Relaxed structures: Fd-3m YPt2(111) on P-3m1 Ta2C(0001)

1 cell of YPt2(111) on 3 of Ta2C(0001), with [1-10] along [1-100]; the film is strained by −0.4% and −0.4% in the plane and +0.5% along its normal. The learned potential PET-MAD placed the film on the substrate, for up to three pairs of terminations. DFT then relaxed up to 6 Å on each side of the interface, with the rest of the substrate held and the rest of the film rigid, and the same atoms of each slab alone.

The interface (9 C, 12 Pt, 18 Ta and 6 Y atoms), relaxed in r2SCAN+rVV10:
45
Lattice="0 5.3739 0 -4.6539 -2.6869 0 0 0 40.32" pbc="T T F"
Ta -3.101 -1.787 7.14
Ta -4.653 0.9 7.14
Ta -1.55 0.9 7.14
C -4.649 -2.683 8.406
C -3.098 0.004 8.406
C -1.547 2.691 8.406
Ta -4.649 -0.892 9.652
Ta -1.546 -0.892 9.652
Ta -3.098 1.795 9.652
Ta -3.103 -1.791 12.067
Ta -1.551 0.896 12.067
Ta 0 3.583 12.067
C -3.103 0 13.319
C 0 0 13.319
C -1.551 2.687 13.319
Ta -1.551 -0.896 14.572
Ta -3.103 1.791 14.572
Ta 0 1.791 14.572
Ta -3.105 -1.79 17.011
Ta -1.552 0.896 17.013
Ta -0.003 3.583 17.011
C -3.086 -0.007 18.248
C -1.558 2.704 18.251
C -0.015 5.36 18.252
Ta -4.652 -0.898 19.473
Ta -3.103 1.789 19.481
Ta -1.554 4.475 19.578
Pt -3.715 0.354 21.7
Pt -1.54 1.954 21.709
Pt -4.009 3.045 21.706
Y -1.536 4.475 23.113
Pt -3.097 1.79 23.983
Y -4.641 -0.891 24.514
Pt -2.253 0.482 26.169
Pt -4.647 1.726 26.171
Pt -2.375 3.177 26.161
Y -4.646 -0.897 27.811
Pt -1.543 4.474 28.373
Y -3.096 1.79 28.841
Pt -3.102 -0.882 30.573
Pt -0.761 0.452 30.57
Pt -0.777 3.132 30.586
Y -3.093 1.791 32.074
Pt -4.65 -0.908 32.863
Y -1.541 4.48 33.231

The strained slab of Fd-3m YPt2(111) alone (12 Pt and 6 Y atoms), relaxed in r2SCAN+rVV10:
18
Lattice="0 5.3739 0 -4.6539 -2.6869 0 0 0 25.6" pbc="T T F"
Pt -3.882 -2.227 7.145
Pt -3.884 0.418 7.122
Pt -1.521 1.782 7.145
Y -1.546 4.466 8.312
Pt -3.103 1.769 9.244
Y -4.645 -0.9 9.768
Pt -2.318 0.451 11.431
Pt -4.641 1.795 11.43
Pt -2.313 3.137 11.401
Y -4.645 -0.9 13.051
Pt -1.543 4.471 13.614
Y -3.096 1.787 14.081
Pt -3.101 -0.885 15.814
Pt -0.76 0.449 15.81
Pt -0.777 3.129 15.826
Y -3.092 1.787 17.315
Pt -4.649 -0.911 18.103
Y -1.54 4.477 18.471

The interface (9 C, 12 Pt, 18 Ta and 6 Y atoms), relaxed in r2SCAN+rVV10:
45
Lattice="0 5.3739 0 -4.6539 -2.6869 0 0 0 40.32" pbc="T T F"
Ta -3.101 -1.787 7.264
Ta -4.653 0.9 7.264
Ta -1.55 0.9 7.264
C -4.649 -2.683 8.531
C -3.098 0.004 8.531
C -1.547 2.691 8.531
Ta -4.649 -0.892 9.776
Ta -1.546 -0.892 9.776
Ta -3.098 1.795 9.776
Ta -3.103 -1.791 12.192
Ta -1.551 0.896 12.192
Ta 0 3.583 12.192
C -3.103 0 13.444
C 0 0 13.444
C -1.551 2.687 13.444
Ta -1.551 -0.896 14.696
Ta -3.103 1.791 14.696
Ta 0 1.791 14.696
Ta -1.551 0.894 17.144
Ta -3.104 3.58 17.127
Ta 0 3.58 17.142
C -3.109 0 18.384
C -1.543 2.687 18.388
C 0 5.361 18.382
Ta -1.579 -0.876 19.623
Ta -0.003 1.748 19.629
Ta -3.069 1.795 19.623
Pt -1.554 0.925 21.909
Y -0.013 3.609 22.132
Y -3.104 -1.757 22.743
Pt -3.074 0.832 24.438
Pt -0.863 2.282 24.447
Pt -0.715 -0.36 24.46
Y -3.096 -1.775 26.076
Pt -4.633 0.911 26.646
Y -1.538 0.92 27.174
Pt -3.864 -0.422 28.833
Pt -3.861 2.265 28.828
Pt -1.536 3.611 28.829
Y -1.532 0.92 30.53
Pt -3.088 -1.77 30.989
Y -4.637 0.921 31.996
Pt -2.298 -0.396 33.118
Pt -0.011 0.923 33.121
Pt -2.298 2.244 33.125

The strained slab of Fd-3m YPt2(111) alone (12 Pt and 6 Y atoms), relaxed in r2SCAN+rVV10:
18
Lattice="0 5.3739 0 -4.6539 -2.6869 0 0 0 25.6" pbc="T T F"
Y -0.022 3.614 7.106
Pt -1.562 0.81 7.515
Y -3.126 -1.735 8.341
Pt -0.806 2.295 9.72
Pt -3.134 0.952 9.769
Pt -0.81 -0.393 9.858
Y -3.117 -1.795 11.536
Pt -0.002 3.556 12
Y -1.552 0.897 12.535
Pt -3.878 -0.445 14.194
Pt -3.875 2.242 14.19
Pt -1.55 3.588 14.191
Y -1.546 0.897 15.891
Pt -3.102 3.58 16.35
Y -4.651 0.898 17.358
Pt -2.312 -0.42 18.48
Pt -0.025 0.9 18.483
Pt -2.312 2.221 18.487
